Relaxed surfaces of SbMgCu (F-43m)

Miller indices refer to the conventional cell with roughly a = 6.2 Å. A slab's termination, or an adsorbate's site, needn't be the most stable one. Unless it was free, the lattice is the bulk crystal's, which may come from another functional.

A (110) slab (4 Cu, 4 Mg and 4 Sb atoms), relaxed in RPBE:
12
Lattice="4.4661 0 0 0 6.3161 0 0 0 21.0192" pbc="T T F"
Sb 0 6.306 7.075
Mg 0 3.144 7.249
Cu 2.233 1.445 7.254
Sb 2.233 3.23 9.332
Mg 2.233 0.01 9.384
Cu 0 4.813 9.446
Cu 2.233 1.655 11.573
Mg 0 3.168 11.635
Sb 0 0.072 11.687
Cu 0 4.603 13.765
Mg 2.233 6.302 13.77
Sb 2.233 3.148 13.944

A (110) slab with H added as an adsorbate (8 Cu, 1 H, 8 Mg and 8 Sb atoms), relaxed in RPBE with the first 12 atoms held:
25
Lattice="4.4661 6.3161 0 -4.4661 6.3161 0 0 0 21.0192" pbc="T T F"
Sb 0 6.306 5.825
Sb 0 12.622 5.825
Mg 0 3.144 5.999
Cu -2.233 7.761 6.004
Cu 2.233 7.761 6.004
Mg 0 9.46 5.999
Sb -2.233 3.23 8.082
Sb 2.233 3.23 8.082
Mg -2.233 6.326 8.134
Mg 2.233 6.326 8.134
Cu 0 4.813 8.196
Cu 0 11.13 8.196
Sb -0.001 6.395 10.295
Cu -2.251 7.967 10.367
Cu 2.248 7.967 10.376
Mg -0.001 9.485 10.375
Sb -0.002 0.082 10.492
Mg 0 3.285 10.578
Cu -0.001 10.975 12.496
Mg -1.935 6.287 12.599
Mg 1.919 6.29 12.614
Sb -2.167 9.397 12.701
Sb 2.169 9.402 12.708
Cu -0.004 4.463 12.977
H 0.031 5.93 13.673

A (110) slab with OH added as an adsorbate (8 Cu, 1 H, 8 Mg, 1 O and 8 Sb atoms), relaxed in RPBE with the first 12 atoms held:
26
Lattice="4.4661 6.3161 0 -4.4661 6.3161 0 0 0 21.0192" pbc="T T F"
Sb 0 6.306 5.825
Sb 0 12.622 5.825
Mg 0 3.144 5.999
Cu -2.233 7.761 6.004
Cu 2.233 7.761 6.004
Mg 0 9.46 5.999
Sb -2.233 3.23 8.082
Sb 2.233 3.23 8.082
Mg -2.233 6.326 8.134
Mg 2.233 6.326 8.134
Cu 0 4.813 8.196
Cu 0 11.13 8.196
Sb 0 6.409 10.271
Cu -2.244 7.951 10.385
Cu 2.243 7.951 10.385
Mg 0 9.511 10.37
Sb 0 0.097 10.497
Mg -0.001 3.284 10.568
Cu -0.001 11.032 12.502
Mg -1.747 6.231 12.653
Mg 1.744 6.231 12.654
Sb -2.089 9.361 12.728
Sb 2.088 9.361 12.728
Cu -0.001 3.935 13.097
O -0.002 6.12 13.761
H -0.002 6.257 14.722

A (110) slab with OH added as an adsorbate (8 Cu, 1 H, 8 Mg, 1 O and 8 Sb atoms), relaxed in RPBE with the first 12 atoms held:
26
Lattice="4.4661 6.3161 0 -4.4661 6.3161 0 0 0 21.0192" pbc="T T F"
Sb 0 6.306 5.825
Sb 0 12.622 5.825
Mg 0 3.144 5.999
Cu -2.233 7.761 6.004
Cu 2.233 7.761 6.004
Mg 0 9.46 5.999
Sb -2.233 3.23 8.082
Sb 2.233 3.23 8.082
Mg -2.233 6.326 8.134
Mg 2.233 6.326 8.134
Cu 0 4.813 8.196
Cu 0 11.13 8.196
Sb -0.037 6.398 10.342
Cu 2.271 7.968 10.316
Mg 0.013 9.457 10.337
Cu -2.263 7.997 10.38
Sb 0.034 0.084 10.454
Mg -0.018 3.345 10.659
Mg 2.112 6.187 12.403
Cu 0.059 10.935 12.458
Mg -2.08 6.299 12.66
Sb 2.154 9.295 12.676
Sb -2.153 9.44 12.728
Cu 0.075 4.349 13.157
O -0.906 5.811 14.138
H -0.407 6.455 14.662

A (110) slab (8 Cu, 8 Mg and 8 Sb atoms), relaxed in RPBE with the first 12 atoms held:
24
Lattice="4.4661 6.3161 0 -4.4661 6.3161 0 0 0 21.0192" pbc="T T F"
Sb 0 6.306 5.825
Sb 0 12.622 5.825
Mg 0 3.144 5.999
Cu -2.233 7.761 6.004
Cu 2.233 7.761 6.004
Mg 0 9.46 5.999
Sb -2.233 3.23 8.082
Sb 2.233 3.23 8.082
Mg -2.233 6.326 8.134
Mg 2.233 6.326 8.134
Cu 0 4.813 8.196
Cu 0 11.13 8.196
Cu -2.234 7.971 10.325
Cu 2.233 7.97 10.326
Sb 0 0.073 10.437
Mg -0.001 3.169 10.387
Sb 0 6.39 10.435
Mg 0 9.485 10.384
Cu -0.001 4.596 12.518
Mg -2.236 6.288 12.509
Mg 2.233 6.288 12.51
Cu -0.001 10.908 12.521
Sb -2.234 9.456 12.695
Sb 2.233 9.456 12.695
